Relaxed crystal structures

Pt2Ti5N4 (P-3m1), relaxed in LDA:
{"group": "P-3m1", "cell": {"a": 2.917, "c": 15.992}, "sites": [["Ti", "1a", 0, 0, 0], ["N", "2d", "1/3", "2/3", 0.0758], ["Ti", "2d", "2/3", "1/3", 0.1529], ["N", "2c", 0, 0, 0.2292], ["Ti", "2d", "1/3", "2/3", 0.3001], ["Pt", "2d", "2/3", "1/3", 0.4283]]}
